Relaxed structures: Mo(110) on Y2O3(110) (bixbyite structure)

The metal film is strained to fit the substrate, and the learned potential PET-MAD placed it. DFT then relaxed the substrate's upper half and the film's two nearest planes, with the rest of the film rigid.

The substrate's slab alone (48 O and 32 Y atoms), relaxed in r2SCAN+rVV10:
80
Lattice="-3.0551 8.641 0 -9.1652 0 0 0 0 33.8561" pbc="T T F"
O -3.92 4.39 5.5
O -6.877 6.312 5.565
O -9.703 2.735 5.732
Y -7.374 8.434 5.7
O -5.504 1.663 5.784
Y -7.662 2.129 5.909
Y -4.6 6.423 5.876
Y -1.822 4.477 6.059
O -2.401 6.682 6.081
O -5.33 8.623 6.123
Y -4.784 3.307 7.224
O -8.303 0.817 7.447
Y -1.335 1.385 7.526
O -7.094 3.423 7.501
O -8.297 7.821 7.515
Y -7.466 5.655 7.609
O -2.595 3.245 7.749
O -9.658 5.267 7.749
O -5.146 5.54 7.792
Y -10.524 7.386 7.859
O -2.322 0.101 9.156
O -5.114 2.201 9.238
Y -7.428 2.013 9.287
O -2.597 6.333 9.424
Y -4.58 0.002 9.524
O -9.64 2.306 9.548
Y -1.542 4.313 9.504
O -7.107 6.431 9.734
Y -4.792 6.62 9.735
O -9.907 8.563 9.817
Y -1.72 1.218 11.097
O -7.105 3.055 11.22
O -9.642 5.394 11.198
O -2.582 3.374 11.29
Y -4.781 2.96 11.364
O -5.115 5.175 11.445
Y -10.891 7.281 11.364
O -3.914 0.801 11.519
O -3.914 7.835 11.528
Y -7.44 5.261 11.607
O -6.969 0.005 12.915
O -0.727 1.928 12.999
Y -10.495 4.181 12.992
Y -4.579 6.478 13.232
O -6.837 6.801 13.151
Y -7.639 2.16 13.259
O -2.325 6.163 13.315
Y -4.775 0.134 13.5
O -5.383 2.386 13.469
O -8.311 4.314 13.556
O -2.221 3.514 14.943
O -5.26 5.106 14.928
Y -10.882 7.713 14.859
O -4.059 7.788 15.019
Y -1.328 1.354 15.082
Y -7.455 5.687 15.098
O -3.526 0.939 15.195
O -8.153 1.282 15.294
Y -4.383 3.077 15.313
O -8.685 7.569 15.273
O -8.488 4.413 16.672
Y -4.425 6.326 16.72
O -11.26 6.484 16.679
O -5.619 2.007 16.926
Y -1.558 4.298 17.004
O -6.601 6.588 17.041
Y -7.604 8.6 17.081
O -1.011 2.081 17.196
Y -7.832 2.284 17.328
O -3.815 4.218 17.33
Y -7.971 5.505 18.52
O -4.061 7.398 18.615
O -8.79 7.585 18.555
O -3.488 1.202 18.741
Y -4.816 2.936 18.69
Y -10.899 7.243 18.701
O -8.295 0.809 18.864
Y -1.322 0.805 18.897
O -6.807 3.684 18.932
O -10.125 5.14 18.953

The strained film alone (48 Mo atoms), relaxed in r2SCAN+rVV10:
48
Lattice="-3.0551 8.641 0 -9.1652 0 0 0 0 33.8561" pbc="T T F"
Mo -1.361 0.026 21.231
Mo -3.907 0.746 21.231
Mo -6.453 1.466 21.231
Mo -8.999 2.186 21.231
Mo -2.38 2.906 21.231
Mo -4.925 3.626 21.231
Mo -7.471 4.346 21.231
Mo -10.017 5.066 21.231
Mo -3.398 5.786 21.231
Mo -5.944 6.506 21.231
Mo -8.489 7.227 21.231
Mo -11.035 7.947 21.231
Mo -5.945 0.032 23.429
Mo -8.491 0.752 23.429
Mo -1.872 1.473 23.429
Mo -4.418 2.193 23.429
Mo -6.964 2.913 23.429
Mo -9.51 3.633 23.429
Mo -2.89 4.353 23.429
Mo -5.436 5.073 23.429
Mo -7.982 5.793 23.429
Mo -10.528 6.513 23.429
Mo -3.909 7.233 23.429
Mo -6.454 7.953 23.429
Mo -1.361 0.034 25.696
Mo -3.907 0.754 25.696
Mo -6.453 1.474 25.696
Mo -8.999 2.194 25.696
Mo -2.379 2.915 25.696
Mo -4.925 3.635 25.696
Mo -7.471 4.355 25.696
Mo -10.017 5.075 25.696
Mo -3.398 5.795 25.696
Mo -5.944 6.515 25.696
Mo -8.49 7.235 25.696
Mo -11.035 7.955 25.696
Mo -5.944 0.034 27.918
Mo -8.49 0.754 27.918
Mo -1.87 1.474 27.918
Mo -4.416 2.194 27.918
Mo -6.962 2.915 27.918
Mo -9.508 3.635 27.918
Mo -2.889 4.355 27.918
Mo -5.435 5.075 27.918
Mo -7.98 5.795 27.918
Mo -10.526 6.515 27.918
Mo -3.907 7.235 27.918
Mo -6.453 7.955 27.918
